Relaxed structures from a DFT study of a vacancy of Si in Si3N4 (P63/m)

They can include metastable forms and reference structures, such as a clean host or a free molecule. Learned potentials proposed many of the starting structures, and made any amorphous part.

A periodic cell (N96Si71, charge -4), relaxed in HSE06:
167
Lattice="0 -13.173 0 11.4082 -6.5865 0 -3.8027 6.5865 11.6245" pbc="T T T"
N 8.626 -15.384 0.722
Si 5.345 -14.71 0.724
Si 10.007 -14.354 0.721
N 5.296 -12.941 0.726
N 1.401 -11.153 0.73
N 8.937 -11.229 0.722
Si -0.177 -10.508 0.73
Si 7.363 -10.494 0.723
N -0.004 -8.777 0.724
N 7.623 -8.783 0.729
N 4.83 -8.714 0.729
Si 1.586 -8.092 0.727
Si 9.215 -8.108 0.726
Si 6.248 -7.713 0.73
N 1.368 -6.372 0.725
N 9.033 -6.379 0.727
N 5.232 -4.734 0.727
Si 2.743 -3.263 0.724
N 1.098 -2.505 0.726
N 3.895 -2.184 0.722
Si 5.996 -5.078 2.118
N 10.404 -17.583 2.186
Si 7.8 -15.86 2.179
N 6.266 -15.104 2.191
N 9.951 -13.401 2.169
Si 5.143 -12.023 2.167
Si 2.221 -11.686 2.194
Si 9.768 -11.68 2.179
N 6.562 -10.969 2.188
N 3.81 -10.93 2.179
Si 4.023 -9.242 2.174
N 10.065 -8.556 2.17
N 2.438 -8.519 2.178
N 6.263 -6.816 2.21
Si 1.34 -5.426 2.19
Si 8.993 -5.422 2.182
N -0.073 -4.441 2.238
N 7.621 -4.398 2.218
N 2.627 -4.294 2.188
Si 0.24 -2.723 2.183
N 2.443 -13.275 2.336
N 8.628 -15.369 3.637
Si 5.384 -14.69 3.611
Si 10.008 -14.334 3.625
N 5.249 -12.956 3.642
N 8.948 -11.227 3.64
Si -0.203 -10.484 3.642
Si 7.377 -10.499 3.633
N -0.011 -8.763 3.624
N 4.828 -8.75 3.642
Si 1.59 -8.11 3.631
Si 9.224 -8.111 3.627
Si 6.247 -7.749 3.638
N 1.411 -6.387 3.637
N 9.039 -6.387 3.636
N 5.151 -4.647 3.609
Si 3.58 -3.886 3.564
N 1.015 -2.188 3.647
Si 2.422 -1.11 3.589
N 1.386 -11.104 3.665
N 7.631 -8.79 3.654
N 3.805 -2.188 3.676
Si 5.179 -12.021 5.082
Si 2.199 -11.671 5.078
N 3.799 -10.982 5.096
N 6.573 -10.98 5.097
Si 4.011 -9.27 5.081
N 2.435 -8.544 5.087
N -1.425 -6.795 5.069
N 6.204 -6.798 5.093
Si 1.389 -5.425 5.081
Si 8.984 -5.43 5.083
Si -1.598 -5.071 5.088
Si 5.99 -5.071 5.054
N -0.006 -4.399 5.1
N 2.788 -4.411 5.065
N 7.591 -4.404 5.081
Si 0.226 -2.679 5.084
Si 7.805 -2.687 5.078
N -1.369 -1.977 5.093
N 6.229 -1.971 5.084
N 2.368 -0.215 5.133
N -1.026 2.181 5.095
N 8.623 -15.37 6.523
N 5.224 -12.969 6.542
N 8.976 -11.201 6.537
Si 7.396 -10.498 6.544
N -0.001 -8.783 6.511
N 4.819 -8.767 6.538
N 7.607 -8.779 6.549
Si 1.588 -8.107 6.541
Si 9.202 -8.106 6.54
Si -1.391 -7.747 6.525
Si 6.221 -7.745 6.54
N 1.413 -6.38 6.534
N 9.019 -6.38 6.538
N 5.168 -4.624 6.525
Si 3.584 -3.909 6.515
Si 5.393 -1.526 6.533
Si 2.415 -1.156 6.549
N 1.373 -11.206 6.553
Si -0.208 -10.501 6.556
N 1.018 -2.192 6.554
N 3.802 -2.196 6.554
N -1.439 -6.805 7.941
Si 5.178 -12.019 7.995
N 3.79 -10.987 7.989
N 6.576 -10.987 7.993
Si 4.002 -9.271 7.99
N 2.428 -8.552 7.988
N 6.184 -6.792 7.988
Si 1.376 -5.435 7.994
Si -1.604 -5.088 8.013
Si 6.008 -5.065 7.979
N -0.008 -4.4 7.993
N 2.771 -4.399 7.972
N 7.601 -4.398 7.972
Si 0.211 -2.688 8.002
Si 7.83 -2.677 7.993
N -1.368 -1.959 7.992
N 6.235 -1.981 7.984
N 2.402 -0.213 8.004
Si -2.41 1.164 7.994
Si 2.187 1.512 8.019
N -1.012 2.176 8.006
Si 7.401 -10.483 9.446
N 0.003 -8.775 9.394
N 4.826 -8.778 9.429
N 7.594 -8.761 9.445
Si 6.206 -7.745 9.44
N 1.445 -6.37 9.435
N 5.145 -4.642 9.426
N -2.419 -4.517 9.421
Si 3.572 -3.913 9.435
N 1.025 -2.167 9.442
N 3.827 -2.206 9.434
Si -2.212 -1.522 9.447
Si 5.42 -1.526 9.449
Si 2.444 -1.163 9.449
N -2.392 0.201 9.436
N 5.238 0.199 9.443
N -2.788 4.398 9.43
Si 1.581 -8.102 9.462
Si -1.381 -7.699 9.486
N 1.351 1.942 9.469
Si -0.22 2.699 9.508
N -1.36 -6.689 10.737
N 7.532 -4.441 10.835
Si 5.189 -12.009 10.896
N 3.819 -10.984 10.855
N 6.6 -10.994 10.898
Si 3.997 -9.274 10.89
N 2.464 -8.517 10.881
N 6.149 -6.814 10.896
Si 1.341 -5.437 10.909
Si -1.581 -5.101 10.892
Si 5.965 -5.092 10.889
N 2.76 -4.384 10.884
N 0.007 -4.345 10.906
Si 0.22 -2.656 10.908
N 6.262 -1.97 10.907
N -1.365 -1.933 10.9
N 2.46 -0.23 10.877
Si -2.462 1.161 10.884
N -1.176 2.293 10.885
Si -3.563 3.864 10.894
Si 2.192 1.509 10.959
